Relaxed point defects in Sc2ReSi2 (Immm)

Each is one defect in a periodic cell, named by the atoms that it adds and removes. Nearby atoms may have rearranged, and its site needn't be the most stable one. Unless it was free, the lattice is the bulk crystal's, which may come from another functional.

One Sc vacancy (Re12Sc23Si24), relaxed in r2SCAN:
59
Lattice="-8.1789 5.0695 0 -16.3578 0 0 0 0 12.3624" pbc="T T T"
Re -8.199 0.058 0
Si -4.093 1.223 0
Si -12.338 1.26 0
Sc -17.887 2.535 0
Sc -9.807 2.535 0
Sc -6.573 2.535 0
Si -20.45 3.847 0
Si -12.338 3.809 0
Re -8.199 5.012 0
Sc -13.896 0.02 2.03
Si -16.36 1.315 2.033
Si -16.36 3.754 2.033
Sc -13.896 5.05 2.03
Sc -10.64 0.012 2.05
Si -8.157 1.326 2.081
Re -12.226 2.535 2.075
Re -4.097 2.535 2.062
Si -8.157 3.744 2.081
Sc -10.64 5.057 2.05
Re -16.355 0.013 4.121
Si -12.278 1.207 4.129
Si -4.084 1.213 4.117
Sc -17.979 2.535 4.095
Sc -9.813 2.535 4.125
Sc -6.543 2.535 4.129
Si -20.442 3.856 4.117
Si -12.278 3.862 4.129
Re -16.355 5.056 4.121
Sc -14.732 2.535 4.162
Sc -5.718 0.006 6.181
Sc -2.463 0.008 6.181
Si -16.367 1.323 6.181
Si -8.186 1.317 6.181
Re -12.261 2.535 6.181
Re -4.11 2.535 6.181
Si -16.367 3.746 6.181
Si -8.186 3.753 6.181
Sc -22.076 5.064 6.181
Sc -18.82 5.062 6.181
Re -16.355 0.013 8.242
Si -12.278 1.207 8.233
Si -4.084 1.213 8.246
Sc -14.732 2.535 8.2
Sc -9.813 2.535 8.237
Sc -6.543 2.535 8.233
Si -20.442 3.856 8.246
Si -12.278 3.862 8.233
Re -16.355 5.056 8.242
Sc -17.979 2.535 8.267
Sc -13.896 0.02 10.333
Sc -10.64 0.012 10.312
Si -16.36 1.315 10.33
Si -8.157 1.326 10.282
Re -12.226 2.535 10.287
Re -4.097 2.535 10.3
Si -8.157 3.744 10.282
Si -16.36 3.754 10.33
Sc -13.896 5.05 10.333
Sc -10.64 5.057 10.312

One Re vacancy (Re11Sc24Si24), relaxed in r2SCAN:
59
Lattice="-8.1789 5.0695 0 -16.3578 0 0 0 0 12.3624" pbc="T T T"
Re -8.179 0 0
Si -12.319 1.202 0
Si -4.039 1.202 0
Sc -9.812 2.468 0
Sc -6.546 2.468 0
Sc -17.991 2.601 0
Sc -14.725 2.601 0
Si -20.498 3.868 0
Si -12.218 3.868 0
Si -16.358 1.339 2.023
Si -8.179 3.731 2.023
Sc -13.849 0 2.121
Sc -10.647 0 2.064
Sc -5.711 0 2.064
Sc -2.508 0 2.121
Si -8.179 1.302 2.066
Re -12.268 2.535 2.068
Re -4.089 2.535 2.068
Si -16.358 3.768 2.066
Re -8.179 0 4.129
Re 0 0 4.089
Si -12.27 1.212 4.131
Si -4.087 1.212 4.131
Sc -17.985 2.536 4.1
Sc -14.73 2.536 4.1
Sc -9.806 2.534 4.1
Sc -6.551 2.534 4.1
Si -20.449 3.857 4.131
Si -12.266 3.857 4.131
Sc -13.901 0 6.181
Sc -10.631 0 6.181
Sc -5.727 0 6.181
Sc -2.456 0 6.181
Si -16.358 1.29 6.181
Si -8.179 1.323 6.181
Re -12.268 2.535 6.181
Re -4.089 2.535 6.181
Si -16.358 3.747 6.181
Si -8.179 3.779 6.181
Re -8.179 0 8.233
Si -12.27 1.212 8.232
Si -4.087 1.212 8.232
Si -20.449 3.857 8.232
Si -12.266 3.857 8.232
Re 0 0 8.273
Sc -17.985 2.536 8.262
Sc -14.73 2.536 8.262
Sc -9.806 2.534 8.262
Sc -6.551 2.534 8.262
Sc -13.849 0 10.241
Sc -2.508 0 10.241
Sc -10.647 0 10.298
Sc -5.711 0 10.298
Si -16.358 1.339 10.339
Si -8.179 1.302 10.297
Re -12.268 2.535 10.295
Re -4.089 2.535 10.295
Si -8.179 3.731 10.339
Si -16.358 3.768 10.297

One Si vacancy (Re12Sc24Si23), relaxed in r2SCAN:
59
Lattice="-8.1789 5.0695 0 -16.3578 0 0 0 0 12.3624" pbc="T T T"
Si -12.269 1.21 0.003
Si -4.088 1.21 0.003
Sc -9.806 2.531 0.012
Sc -6.552 2.531 0.012
Si -20.46 3.862 0.003
Si -12.256 3.862 0.003
Re -8.179 5.048 0.066
Sc -13.939 0.029 2.06
Sc -2.419 0.029 2.06
Si -8.179 1.279 2.06
Re -12.273 2.53 2.06
Re -4.085 2.53 2.06
Si -8.179 3.703 2.06
Si -16.358 3.755 2.06
Sc -18.84 5.052 2.06
Sc -13.876 5.052 2.06
Si -12.269 1.21 4.118
Si -4.088 1.21 4.118
Sc -9.806 2.531 4.109
Sc -6.552 2.531 4.109
Si -20.46 3.862 4.117
Si -12.256 3.862 4.117
Re -16.358 5.033 4.129
Re -8.179 5.048 4.055
Sc -18.001 2.545 4.158
Sc -14.714 2.545 4.158
Si -16.358 1.307 6.146
Sc -13.883 0.009 6.181
Sc -10.642 0.003 6.184
Sc -5.716 0.003 6.184
Sc -2.474 0.009 6.181
Si -8.179 1.337 6.164
Re -20.447 2.536 6.179
Re -12.269 2.536 6.179
Si -16.358 3.742 6.192
Si -8.179 3.776 6.16
Re -8.179 0.03 8.242
Si -12.264 1.213 8.242
Si -4.093 1.213 8.242
Sc -17.986 2.525 8.242
Sc -14.73 2.525 8.242
Sc -9.809 2.548 8.242
Sc -6.548 2.548 8.242
Si -20.441 3.862 8.242
Si -12.275 3.862 8.242
Re -8.179 5.065 8.242
Sc -13.883 0.009 10.302
Sc -10.642 0.003 10.299
Sc -5.716 0.003 10.299
Sc -2.474 0.009 10.302
Si -16.358 1.307 10.338
Si -8.179 1.337 10.319
Re -20.447 2.536 10.304
Re -12.269 2.536 10.304
Si -16.358 3.742 10.291
Si -8.179 3.776 10.323
Sc -18.001 2.545 12.325
Sc -14.714 2.545 12.325
Re -16.358 5.033 12.354
